Relaxed point defects in PrTeI (Pmmn)

Each is one defect in a periodic cell, named by the atoms that it adds and removes. Nearby atoms may have rearranged, and its site needn't be the most stable one. Unless it was free, the lattice is the bulk crystal's, which may come from another functional.

One interstitial Al atom (AlI16Pr16Te16, charge +3), relaxed in r2SCAN+rVV10:
49
Lattice="0 -12.6212 0 9.0717 -6.3106 -8.7512 9.0717 -6.3106 8.7512" pbc="T T T"
Pr 10.123 -17.424 -7.58
Pr 10.124 -10.937 -7.575
I 8.053 -17.316 -5.258
I 12.499 -16.583 -5.341
I 12.45 -11.825 -5.34
I 8.059 -11.116 -5.253
I 5.811 -7.892 -3.55
I 5.753 -14.205 -3.477
I 10.388 -7.881 -3.496
I 10.228 -14.25 -3.309
Pr 3.397 -7.891 -1.64
Pr 3.405 -14.201 -1.436
Pr 8.119 -7.888 -1.421
Pr 7.947 -14.199 -1.224
Pr 12.469 -20.51 -1.074
Te 16.964 -23.641 -0.967
Te 7.99 -17.375 -0.968
Te 16.963 -17.383 -0.967
Pr 12.473 -14.2 -1.036
Te 3.406 -11.022 -0.979
Te 7.994 -11.022 -0.969
Te 3.397 -4.758 -0.983
Te 12.478 -17.356 -0.849
Te 12.465 -11.043 -0.85
Te 1.178 -7.88 0.894
Te 5.621 -7.901 0.889
Te 14.838 -20.511 1.042
Te 5.575 -14.216 0.992
Te 10.103 -7.888 1.041
Te 1.232 -1.565 0.996
Te 10.128 -14.199 1.102
Te 14.816 -14.2 1.106
Pr 5.762 -11.153 1.167
Pr 5.755 -4.67 1.163
Pr 10.21 -17.353 1.411
Pr 14.742 -17.353 1.409
Pr 10.209 -11.046 1.416
Pr 14.739 -11.045 1.403
Al 3.398 -7.895 2.222
I 7.812 -17.418 3.491
I 7.812 -10.969 3.499
I 12.475 -17.369 3.585
I 12.477 -11.037 3.584
I 10.057 -14.195 5.199
I 5.481 -14.193 5.256
I 10.127 -7.875 5.282
I 5.654 -7.832 5.451
Pr 7.75 -14.203 7.33
Pr 7.931 -7.893 7.537

One interstitial Al atom (AlI16Pr16Te16, charge +1), relaxed in r2SCAN+rVV10:
49
Lattice="0 -12.6212 0 9.0717 -6.3106 -8.7512 9.0717 -6.3106 8.7512" pbc="T T T"
Pr 10.168 -11.021 -7.653
Pr 10.209 -17.402 -7.607
I 12.503 -17.43 -5.4
I 8.012 -11.067 -5.359
I 12.459 -11.057 -5.42
I 8.055 -17.327 -5.32
I 5.748 -14.211 -3.538
I 5.746 -7.908 -3.541
I 10.278 -7.944 -3.497
I 10.27 -14.077 -3.372
Pr 3.406 -7.923 -1.455
Pr 3.404 -14.231 -1.445
Pr 7.924 -14.268 -1.271
Pr 7.996 -7.947 -1.349
Pr 12.476 -20.547 -1.233
Te 16.942 -17.367 -1.056
Pr 12.475 -14.237 -1.077
Te 3.404 -11.078 -1.103
Te 7.995 -11.089 -1.06
Te 3.397 -4.77 -1.114
Te 16.973 -23.668 -1.013
Te 7.99 -17.411 -1.045
Te 12.449 -17.387 -0.944
Te 12.511 -11.08 -0.942
Te 5.603 -14.243 0.905
Te 1.219 -7.893 0.931
Te 5.608 -7.938 0.912
Te 1.215 -1.599 0.919
Te 14.771 -20.533 0.983
Te 10.127 -14.252 1.044
Te 10.17 -7.937 0.976
Te 14.811 -14.216 1.059
Pr 5.709 -11.128 1.101
Pr 5.684 -4.747 1.105
Pr 10.18 -17.409 1.316
Pr 14.743 -17.381 1.291
Pr 10.202 -11.086 1.279
Pr 14.764 -11.058 1.33
Al 3.417 -7.917 3.055
I 7.812 -17.456 3.417
I 7.861 -11.098 3.388
I 12.463 -17.389 3.466
I 12.463 -11.104 3.47
I 10.135 -14.264 5.224
I 10.128 -7.899 5.225
I 5.616 -14.205 5.262
I 5.62 -8.022 5.38
Pr 7.884 -14.21 7.422
Pr 7.958 -7.879 7.505

One interstitial Al atom (AlI16Pr16Te16, charge -1), relaxed in r2SCAN+rVV10:
49
Lattice="0 -12.6212 0 9.0717 -6.3106 -8.7512 9.0717 -6.3106 8.7512" pbc="T T T"
Pr 10.128 -17.372 -7.723
Pr 10.122 -11.009 -7.704
I 8.016 -17.333 -5.371
I 12.45 -17.328 -5.44
I 7.987 -11.081 -5.381
I 12.442 -11.05 -5.422
I 5.711 -14.231 -3.424
I 5.727 -7.921 -3.431
I 10.243 -7.892 -3.395
I 10.284 -14.008 -3.301
Pr 3.413 -7.898 -1.291
Pr 12.541 -20.513 -1.179
Pr 3.413 -14.207 -1.238
Pr 7.926 -14.246 -1.186
Te 3.359 -11.053 -1.168
Pr 7.984 -7.921 -1.223
Te 3.358 -4.744 -1.151
Te 16.877 -23.659 -1.13
Te 7.955 -17.385 -1.061
Te 16.888 -17.346 -1.119
Te 7.97 -11.061 -1.072
Te 12.416 -17.351 -1.005
Pr 12.539 -14.199 -1.024
Te 12.449 -11.047 -0.99
Te 14.782 -20.498 1.096
Te 5.679 -14.203 1.065
Te 10.169 -14.213 1.097
Pr 5.628 -11.093 1.063
Te 1.281 -7.882 1.1
Te 5.611 -7.902 1.079
Te 10.214 -7.901 1.052
Pr 5.617 -4.709 1.083
Te 1.251 -1.578 1.105
Pr 14.74 -17.346 1.212
Te 14.826 -14.186 1.156
Pr 14.752 -11.027 1.232
Pr 10.171 -17.369 1.279
Pr 10.174 -11.048 1.268
Al 3.437 -7.891 3.17
I 7.831 -17.412 3.381
I 12.47 -17.361 3.428
I 7.84 -11.038 3.366
I 12.47 -11.038 3.429
I 10.159 -14.175 5.32
I 10.176 -7.873 5.332
I 5.689 -14.161 5.357
I 5.637 -7.951 5.439
Pr 7.986 -14.197 7.598
Pr 8.045 -7.874 7.648

One interstitial Al atom (AlI16Pr16Te16, atomic moments summing to 0.4 μB), relaxed in r2SCAN+rVV10:
49
Lattice="0 -12.6212 0 9.0717 -6.3106 -8.7512 9.0717 -6.3106 8.7512" pbc="T T T"
I 12.474 -17.358 -5.464
I 12.449 -11.079 -5.463
I 8.058 -17.345 -5.372
I 8.021 -11.082 -5.398
I 5.736 -14.236 -3.507
I 5.746 -7.93 -3.494
I 10.311 -14.02 -3.363
I 10.266 -7.945 -3.442
Pr 3.397 -14.235 -1.379
Pr 3.401 -7.927 -1.4
Pr 7.939 -14.269 -1.265
Pr 7.993 -7.948 -1.29
Pr 12.517 -20.545 -1.201
Te 3.395 -11.081 -1.177
Te 3.391 -4.772 -1.18
Te 16.885 -23.687 -1.109
Te 7.986 -17.41 -1.076
Te 16.885 -17.379 -1.125
Pr 12.514 -14.232 -1.06
Te 8 -11.088 -1.08
Te 12.437 -17.384 -0.979
Te 12.476 -11.078 -0.963
Te 5.644 -14.237 0.938
Pr 1.085 -11.094 1.021
Te 1.279 -7.902 1.012
Te 5.596 -7.937 0.975
Te 10.189 -7.934 1.012
Pr 1.07 -4.721 1.014
Te 1.253 -1.605 0.996
Te 14.774 -20.533 1.062
Te 10.14 -14.248 1.053
Te 14.813 -14.218 1.106
Pr 5.668 -11.127 1.055
Pr 5.649 -4.741 1.059
Pr 14.754 -17.381 1.241
Pr 10.179 -17.403 1.29
Pr 10.188 -11.083 1.275
Pr 14.763 -11.061 1.277
Al 3.435 -7.909 3.104
I 7.805 -17.44 3.368
I 12.474 -17.393 3.432
I 7.835 -11.085 3.36
I 12.465 -11.083 3.446
I 10.129 -14.251 5.26
I 5.659 -14.203 5.32
I 10.13 -7.918 5.255
I 5.611 -8.026 5.395
Pr 7.943 -14.226 7.535
Pr 8.002 -7.901 7.581

One interstitial Al atom (AlI16Pr16Te16, charge +2, atomic moments summing to 0.5 μB), loosely relaxed in r2SCAN+rVV10:
49
Lattice="0 -12.6212 0 9.0717 -6.3106 -8.7512 9.0717 -6.3106 8.7512" pbc="T T T"
Pr 10.167 -17.443 -7.627
Pr 10.157 -10.996 -7.645
I 12.482 -17.123 -5.39
I 12.483 -11.316 -5.406
I 8.048 -17.361 -5.32
I 8.033 -11.066 -5.339
I 5.735 -14.216 -3.57
I 10.353 -14.146 -3.488
I 5.754 -7.925 -3.484
I 10.267 -7.943 -3.461
Pr 3.398 -14.231 -1.477
Pr 3.4 -7.924 -1.451
Pr 7.95 -14.25 -1.355
Pr 8.02 -7.937 -1.303
Pr 12.478 -20.545 -1.187
Te 7.996 -17.406 -1.059
Pr 12.474 -14.232 -1.091
Te 3.405 -11.076 -1.072
Te 7.991 -11.08 -1.053
Te 3.401 -4.771 -1.088
Te 16.963 -23.675 -1.026
Te 16.955 -17.388 -1.048
Te 12.472 -17.385 -0.947
Te 12.49 -11.079 -0.937
Te 5.634 -14.241 0.858
Te 1.174 -1.602 0.871
Te 14.774 -20.537 1.033
Te 10.111 -14.242 0.995
Te 14.827 -14.222 1.004
Te 1.28 -7.906 1.049
Te 5.538 -7.934 1.035
Te 10.17 -7.93 1.021
Pr 5.727 -11.158 1.111
Pr 5.725 -4.711 1.094
Pr 10.201 -17.395 1.315
Pr 14.746 -17.379 1.313
Pr 10.204 -11.086 1.306
Pr 14.748 -11.07 1.336
Al 3.415 -7.91 2.929
I 7.832 -17.426 3.414
I 7.847 -11.086 3.414
I 12.468 -17.368 3.481
I 12.461 -11.113 3.49
I 10.132 -7.922 5.186
I 10.114 -14.253 5.27
I 5.628 -14.225 5.297
I 5.537 -7.961 5.27
Pr 7.927 -7.9 7.418
Pr 7.861 -14.219 7.465
